Relaxed structures from a DFT study of Mo(C6H6)2 adsorbed on Si-terminated tetragonal MoSi2(112)

They can include metastable forms and reference structures, such as a clean host or a free molecule. Learned potentials proposed many of the starting structures, and made any amorphous part.

A slab (C12H12Mo33Si80), relaxed in rev-vdW-DF2 with the first 64 atoms held:
137
Lattice="12.8556 0 0 -0.0108 12.8556 0 0 0 27.5" pbc="T T F"
Si 0.033 0.033 6
Si 6.461 0.033 6
Si 3.244 3.247 6
Si 9.672 3.247 6
Si 0.028 6.461 6
Si 6.456 6.461 6
Si 3.239 9.675 6
Si 9.667 9.675 6
Si 4.03 0.817 6.673
Si 10.458 0.817 6.673
Si 0.814 4.031 6.673
Si 7.242 4.031 6.673
Si 4.025 7.245 6.673
Si 10.453 7.245 6.673
Si 0.808 10.459 6.673
Si 7.236 10.459 6.673
Mo 1.63 1.631 7.321
Mo 8.058 1.631 7.321
Mo 4.841 4.845 7.321
Mo 11.269 4.845 7.321
Mo 1.624 8.059 7.321
Mo 8.052 8.059 7.321
Mo 4.836 11.273 7.321
Mo 11.263 11.273 7.321
Si 5.657 2.445 7.968
Si 12.085 2.445 7.968
Si 2.44 5.659 7.968
Si 8.868 5.659 7.968
Si 5.652 8.873 7.968
Si 12.079 8.873 7.968
Si 2.435 12.087 7.968
Si 8.863 12.087 7.968
Si 0.015 0.015 8.641
Si 6.443 0.015 8.641
Si 3.226 3.229 8.641
Si 9.654 3.229 8.641
Si 0.01 6.443 8.641
Si 6.438 6.443 8.641
Si 3.221 9.657 8.641
Si 9.649 9.657 8.641
Mo 4.042 0.829 9.289
Mo 10.47 0.829 9.289
Mo 0.826 4.043 9.289
Mo 7.253 4.043 9.289
Mo 4.037 7.257 9.289
Mo 10.465 7.257 9.289
Mo 0.82 10.471 9.289
Mo 7.248 10.471 9.289
Si 1.642 1.643 9.937
Si 8.069 1.643 9.937
Si 4.853 4.857 9.937
Si 11.281 4.857 9.937
Si 1.636 8.071 9.937
Si 8.064 8.071 9.937
Si 4.847 11.285 9.937
Si 11.275 11.285 9.937
Si 5.639 2.427 10.609
Si 12.066 2.427 10.609
Si 2.422 5.641 10.609
Si 8.85 5.641 10.609
Si 5.633 8.855 10.609
Si 12.061 8.855 10.609
Si 2.417 12.069 10.609
Si 8.845 12.069 10.609
Mo 0.024 0.023 11.257
Mo 6.45 0.023 11.26
Mo 3.235 3.236 11.257
Mo 9.663 3.237 11.257
Mo 0.018 6.45 11.257
Mo 6.447 6.451 11.258
Mo 3.23 9.666 11.256
Mo 9.658 9.663 11.253
Si 7.226 10.461 11.834
Si 4.023 0.817 11.853
Si 10.453 0.816 11.855
Si 0.807 4.031 11.852
Si 7.236 4.03 11.853
Si 4.017 7.242 11.851
Si 10.447 7.245 11.853
Si 0.802 10.457 11.855
Si 1.639 1.622 12.733
Si 8.069 1.628 12.734
Si 4.852 4.841 12.737
Si 11.28 4.836 12.733
Si 8.064 8.045 12.73
Si 1.635 8.056 12.737
Si 4.843 11.265 12.736
Si 11.275 11.271 12.734
Mo 5.614 2.403 13.173
Mo 12.042 2.402 13.173
Mo 2.399 5.617 13.172
Mo 8.825 5.615 13.174
Mo 5.607 8.827 13.17
Mo 12.036 8.831 13.173
Mo 2.392 12.044 13.175
Mo 8.822 12.046 13.162
Si 9.69 9.634 13.843
Si 3.263 3.204 13.852
Si 9.684 3.204 13.852
Si 0.048 6.417 13.851
Si 6.468 6.42 13.855
Si 3.25 9.633 13.852
Si 0.031 12.847 13.854
Si 6.47 12.846 13.858
Si 4.105 0.625 14.338
Si 10.505 0.651 14.345
Si 0.892 3.831 14.334
Si 7.298 3.857 14.339
Si 10.537 7.039 14.336
Si 4.081 7.073 14.337
Si 0.863 10.286 14.346
Si 7.323 10.252 14.291
H 10.79 8.817 17.081
H 10.901 11.326 17.094
C 9.874 9.401 17.191
C 9.938 10.822 17.206
H 8.572 7.649 17.304
C 8.621 8.74 17.33
C 8.75 11.588 17.362
H 8.8 12.678 17.358
C 7.429 9.505 17.474
C 7.494 10.93 17.492
H 6.464 9.002 17.566
H 6.579 11.515 17.608
Mo 8.885 10.136 19.109
H 11.182 8.755 20.599
H 11.298 11.266 20.62
C 10.272 9.342 20.73
C 10.338 10.764 20.745
H 8.963 7.6 20.829
C 9.015 8.689 20.863
C 9.148 11.53 20.89
H 9.197 12.619 20.874
C 7.824 9.455 21.005
C 7.889 10.876 21.016
H 6.859 8.952 21.084
H 6.975 11.464 21.107

A slab (C12H12Mo33Si80), relaxed in rev-vdW-DF2 with the first 64 atoms held:
137
Lattice="12.8556 0 0 -0.0108 12.8556 0 0 0 27.5" pbc="T T F"
Si 0.033 0.033 6
Si 6.461 0.033 6
Si 3.244 3.247 6
Si 9.672 3.247 6
Si 0.028 6.461 6
Si 6.456 6.461 6
Si 3.239 9.675 6
Si 9.667 9.675 6
Si 4.03 0.817 6.673
Si 10.458 0.817 6.673
Si 0.814 4.031 6.673
Si 7.242 4.031 6.673
Si 4.025 7.245 6.673
Si 10.453 7.245 6.673
Si 0.808 10.459 6.673
Si 7.236 10.459 6.673
Mo 1.63 1.631 7.321
Mo 8.058 1.631 7.321
Mo 4.841 4.845 7.321
Mo 11.269 4.845 7.321
Mo 1.624 8.059 7.321
Mo 8.052 8.059 7.321
Mo 4.836 11.273 7.321
Mo 11.263 11.273 7.321
Si 5.657 2.445 7.968
Si 12.085 2.445 7.968
Si 2.44 5.659 7.968
Si 8.868 5.659 7.968
Si 5.652 8.873 7.968
Si 12.079 8.873 7.968
Si 2.435 12.087 7.968
Si 8.863 12.087 7.968
Si 0.015 0.015 8.641
Si 6.443 0.015 8.641
Si 3.226 3.229 8.641
Si 9.654 3.229 8.641
Si 0.01 6.443 8.641
Si 6.438 6.443 8.641
Si 3.221 9.657 8.641
Si 9.649 9.657 8.641
Mo 4.042 0.829 9.289
Mo 10.47 0.829 9.289
Mo 0.826 4.043 9.289
Mo 7.253 4.043 9.289
Mo 4.037 7.257 9.289
Mo 10.465 7.257 9.289
Mo 0.82 10.471 9.289
Mo 7.248 10.471 9.289
Si 1.642 1.643 9.937
Si 8.069 1.643 9.937
Si 4.853 4.857 9.937
Si 11.281 4.857 9.937
Si 1.636 8.071 9.937
Si 8.064 8.071 9.937
Si 4.847 11.285 9.937
Si 11.275 11.285 9.937
Si 5.639 2.427 10.609
Si 12.066 2.427 10.609
Si 2.422 5.641 10.609
Si 8.85 5.641 10.609
Si 5.633 8.855 10.609
Si 12.061 8.855 10.609
Si 2.417 12.069 10.609
Si 8.845 12.069 10.609
Mo 0.023 0.025 11.256
Mo 6.449 0.022 11.256
Mo 3.231 3.239 11.255
Mo 9.663 3.235 11.256
Mo 6.448 6.449 11.254
Mo 0.016 6.45 11.255
Mo 3.227 9.668 11.253
Mo 9.655 9.666 11.252
Si 4.035 0.807 11.85
Si 10.449 7.242 11.848
Si 10.453 0.81 11.854
Si 0.815 4.026 11.851
Si 7.238 4.027 11.854
Si 4.019 7.242 11.856
Si 7.237 10.448 11.865
Si 0.804 10.456 11.854
Si 1.617 1.642 12.724
Si 8.063 1.64 12.739
Si 4.847 4.856 12.736
Si 11.26 4.852 12.724
Si 1.629 8.069 12.737
Si 8.042 8.064 12.742
Si 4.824 11.274 12.733
Si 11.268 11.28 12.746
Mo 5.615 2.405 13.172
Mo 12.042 2.403 13.177
Mo 2.398 5.622 13.175
Mo 8.828 5.616 13.172
Mo 5.607 8.831 13.169
Mo 12.041 8.832 13.168
Mo 2.392 12.046 13.171
Mo 8.826 12.048 13.174
Si 6.424 0.045 13.824
Si 3.202 3.283 13.847
Si -0.005 6.474 13.847
Si 3.212 9.661 13.848
Si 9.623 9.675 13.823
Si 0.007 0.019 13.852
Si 9.647 3.234 13.853
Si 6.433 6.448 13.85
Si 10.375 0.782 14.345
Si 3.787 0.941 14.321
Si 7.171 3.994 14.348
Si 0.624 4.102 14.336
Si 3.961 7.22 14.349
Si 10.339 7.26 14.329
Si 0.734 10.427 14.348
Si 7.029 10.541 14.415
H 7.936 8.26 15.708
H 4.762 11.406 15.742
H 6.544 0.134 16.555
H 9.54 9.989 16.572
C 7.941 8.516 16.768
C 5.051 11.405 16.794
H 6.288 7.175 17.225
C 8.852 9.49 17.26
H 3.701 9.774 17.298
C 6.048 12.308 17.258
C 7.003 7.897 17.625
C 4.443 10.482 17.674
Mo 6.717 10.168 17.902
C 8.859 9.827 18.634
C 6.418 12.322 18.623
H 7.189 0.159 18.984
C 7.011 8.224 19.009
C 4.803 10.497 19.049
H 9.557 10.572 19.019
C 7.947 9.174 19.511
C 5.776 11.424 19.523
H 6.294 7.758 19.685
H 4.345 9.789 19.742
H 7.928 9.441 20.569
H 6.067 11.411 20.574

A slab (C12H12Mo33Si80), relaxed in rev-vdW-DF2 with the first 64 atoms held:
137
Lattice="12.8556 0 0 -0.0108 12.8556 0 0 0 27.5" pbc="T T F"
Si 0.033 0.033 6
Si 6.461 0.033 6
Si 3.244 3.247 6
Si 9.672 3.247 6
Si 0.028 6.461 6
Si 6.456 6.461 6
Si 3.239 9.675 6
Si 9.667 9.675 6
Si 4.03 0.817 6.673
Si 10.458 0.817 6.673
Si 0.814 4.031 6.673
Si 7.242 4.031 6.673
Si 4.025 7.245 6.673
Si 10.453 7.245 6.673
Si 0.808 10.459 6.673
Si 7.236 10.459 6.673
Mo 1.63 1.631 7.321
Mo 8.058 1.631 7.321
Mo 4.841 4.845 7.321
Mo 11.269 4.845 7.321
Mo 1.624 8.059 7.321
Mo 8.052 8.059 7.321
Mo 4.836 11.273 7.321
Mo 11.263 11.273 7.321
Si 5.657 2.445 7.968
Si 12.085 2.445 7.968
Si 2.44 5.659 7.968
Si 8.868 5.659 7.968
Si 5.652 8.873 7.968
Si 12.079 8.873 7.968
Si 2.435 12.087 7.968
Si 8.863 12.087 7.968
Si 0.015 0.015 8.641
Si 6.443 0.015 8.641
Si 3.226 3.229 8.641
Si 9.654 3.229 8.641
Si 0.01 6.443 8.641
Si 6.438 6.443 8.641
Si 3.221 9.657 8.641
Si 9.649 9.657 8.641
Mo 4.042 0.829 9.289
Mo 10.47 0.829 9.289
Mo 0.826 4.043 9.289
Mo 7.253 4.043 9.289
Mo 4.037 7.257 9.289
Mo 10.465 7.257 9.289
Mo 0.82 10.471 9.289
Mo 7.248 10.471 9.289
Si 1.642 1.643 9.937
Si 8.069 1.643 9.937
Si 4.853 4.857 9.937
Si 11.281 4.857 9.937
Si 1.636 8.071 9.937
Si 8.064 8.071 9.937
Si 4.847 11.285 9.937
Si 11.275 11.285 9.937
Si 5.639 2.427 10.609
Si 12.066 2.427 10.609
Si 2.422 5.641 10.609
Si 8.85 5.641 10.609
Si 5.633 8.855 10.609
Si 12.061 8.855 10.609
Si 2.417 12.069 10.609
Si 8.845 12.069 10.609
Mo 0.026 0.022 11.255
Mo 6.451 0.022 11.257
Mo 3.236 3.235 11.263
Mo 9.661 3.238 11.256
Mo 0.018 6.452 11.257
Mo 6.447 6.451 11.257
Mo 3.23 9.665 11.257
Mo 9.657 9.663 11.257
Si 0.8 4.036 11.824
Si 4.026 0.815 11.856
Si 10.45 0.811 11.853
Si 7.237 4.03 11.854
Si 4.019 7.246 11.851
Si 10.446 7.244 11.856
Si 0.801 10.459 11.854
Si 7.23 10.458 11.852
Si 1.641 1.614 12.728
Si 8.069 1.625 12.732
Si 4.855 4.841 12.729
Si 11.278 4.84 12.742
Si 1.636 8.055 12.734
Si 8.063 8.05 12.733
Si 4.846 11.264 12.733
Si 11.274 11.268 12.739
Mo 5.617 2.402 13.174
Mo 12.04 2.399 13.157
Mo 2.399 5.619 13.168
Mo 8.826 5.615 13.176
Mo 5.609 8.829 13.175
Mo 12.037 8.83 13.173
Mo 2.392 12.044 13.175
Mo 8.821 12.044 13.172
Si 3.276 3.21 13.86
Si 9.688 3.203 13.851
Si 0.048 6.42 13.851
Si 6.471 6.418 13.853
Si 3.255 9.632 13.854
Si 9.685 9.631 13.851
Si 0.032 12.848 13.853
Si 6.471 12.844 13.853
Si 4.114 0.612 14.342
Si 10.514 0.651 14.342
Si 0.905 3.81 14.27
Si 7.305 3.851 14.343
Si 4.093 7.052 14.334
Si 10.525 7.058 14.345
Si 0.877 10.27 14.34
Si 7.313 10.262 14.335
H 10.705 4.558 17.103
H 12.774 5.996 17.132
H 10.917 2.054 17.205
C 11.814 2.678 17.219
C 11.693 4.094 17.163
C 1.296 4.299 17.241
C 0.004 4.908 17.181
H 2.192 4.923 17.235
H 0.328 0.98 17.327
C 0.242 2.068 17.29
H 2.402 2.414 17.343
C 1.413 2.876 17.302
Mo 0.071 3.56 19.001
H 10.603 4.693 20.647
H 12.645 6.155 20.605
C 11.595 4.245 20.718
H 2.079 5.122 20.71
C 12.752 5.073 20.694
H 10.847 2.196 20.796
C 11.733 2.832 20.801
C 1.331 3.073 20.834
C 1.192 4.487 20.75
H 0.279 1.162 20.9
C 0.173 2.247 20.861
H 2.324 2.622 20.858

A slab (C12H12Mo33Si80), relaxed in rev-vdW-DF2 with the first 64 atoms held:
137
Lattice="12.8556 0 0 -0.0108 12.8556 0 0 0 27.5" pbc="T T F"
Si 0.033 0.033 6
Si 6.461 0.033 6
Si 3.244 3.247 6
Si 9.672 3.247 6
Si 0.028 6.461 6
Si 6.456 6.461 6
Si 3.239 9.675 6
Si 9.667 9.675 6
Si 4.03 0.817 6.673
Si 10.458 0.817 6.673
Si 0.814 4.031 6.673
Si 7.242 4.031 6.673
Si 4.025 7.245 6.673
Si 10.453 7.245 6.673
Si 0.808 10.459 6.673
Si 7.236 10.459 6.673
Mo 1.63 1.631 7.321
Mo 8.058 1.631 7.321
Mo 4.841 4.845 7.321
Mo 11.269 4.845 7.321
Mo 1.624 8.059 7.321
Mo 8.052 8.059 7.321
Mo 4.836 11.273 7.321
Mo 11.263 11.273 7.321
Si 5.657 2.445 7.968
Si 12.085 2.445 7.968
Si 2.44 5.659 7.968
Si 8.868 5.659 7.968
Si 5.652 8.873 7.968
Si 12.079 8.873 7.968
Si 2.435 12.087 7.968
Si 8.863 12.087 7.968
Si 0.015 0.015 8.641
Si 6.443 0.015 8.641
Si 3.226 3.229 8.641
Si 9.654 3.229 8.641
Si 0.01 6.443 8.641
Si 6.438 6.443 8.641
Si 3.221 9.657 8.641
Si 9.649 9.657 8.641
Mo 4.042 0.829 9.289
Mo 10.47 0.829 9.289
Mo 0.826 4.043 9.289
Mo 7.253 4.043 9.289
Mo 4.037 7.257 9.289
Mo 10.465 7.257 9.289
Mo 0.82 10.471 9.289
Mo 7.248 10.471 9.289
Si 1.642 1.643 9.937
Si 8.069 1.643 9.937
Si 4.853 4.857 9.937
Si 11.281 4.857 9.937
Si 1.636 8.071 9.937
Si 8.064 8.071 9.937
Si 4.847 11.285 9.937
Si 11.275 11.285 9.937
Si 5.639 2.427 10.609
Si 12.066 2.427 10.609
Si 2.422 5.641 10.609
Si 8.85 5.641 10.609
Si 5.633 8.855 10.609
Si 12.061 8.855 10.609
Si 2.417 12.069 10.609
Si 8.845 12.069 10.609
Mo 0.02 0.024 11.254
Mo 6.454 0.022 11.257
Mo 3.237 3.235 11.258
Mo 9.659 3.239 11.254
Mo 0.021 6.447 11.253
Mo 6.443 6.453 11.257
Mo 3.228 9.666 11.257
Mo 9.655 9.665 11.256
Si 4.019 0.819 11.848
Si 7.242 4.023 11.85
Si 10.443 7.248 11.847
Si 10.458 0.809 11.856
Si 0.807 4.03 11.854
Si 4.022 7.24 11.854
Si 0.81 10.447 11.876
Si 7.228 10.461 11.855
Si 1.643 1.63 12.739
Si 8.052 1.643 12.73
Si 11.278 4.839 12.725
Si 4.833 4.856 12.731
Si 1.616 8.073 12.736
Si 8.06 8.057 12.733
Si 4.846 11.266 12.73
Si 11.251 11.272 12.722
Mo 5.617 2.4 13.173
Mo 12.038 2.406 13.172
Mo 2.4 5.615 13.173
Mo 8.821 5.618 13.171
Mo 5.606 8.834 13.173
Mo 12.04 8.833 13.166
Mo 2.394 12.049 13.165
Mo 8.824 12.042 13.174
Si 12.836 0.049 13.811
Si 9.626 3.272 13.848
Si 0.044 6.419 13.842
Si 3.26 3.206 13.857
Si 6.41 6.481 13.851
Si 9.686 9.635 13.854
Si 3.182 9.697 13.854
Si 6.475 12.845 13.853
Si 4.119 0.607 14.32
Si 10.234 0.919 14.342
Si 0.877 3.848 14.343
Si 7.035 4.112 14.331
Si 10.525 7.05 14.312
Si 3.846 7.314 14.338
Si 7.31 10.262 14.342
Si 0.567 10.582 14.453
H 1.224 8.232 15.723
H 1.705 12.806 15.942
H 11.696 8.682 16.296
H 12.137 0.04 16.558
C 0.95 8.437 16.761
C 1.389 12.567 16.96
C 12.444 8.672 17.092
C 0.015 12.625 17.311
H 3.004 8.35 17.477
H 3.418 12.111 17.593
C 1.958 8.501 17.748
Mo 0.78 10.494 17.902
C 2.371 12.173 17.896
C 12.066 8.919 18.431
C 12.465 12.321 18.631
H 11.02 9.089 18.69
H 11.412 12.365 18.913
C 1.586 8.751 19.096
C 1.973 11.88 19.228
C 0.215 8.937 19.438
C 0.599 11.975 19.594
H 2.35 8.809 19.873
H 2.711 11.575 19.97
H 12.799 9.15 20.473
H 0.295 11.724 20.611
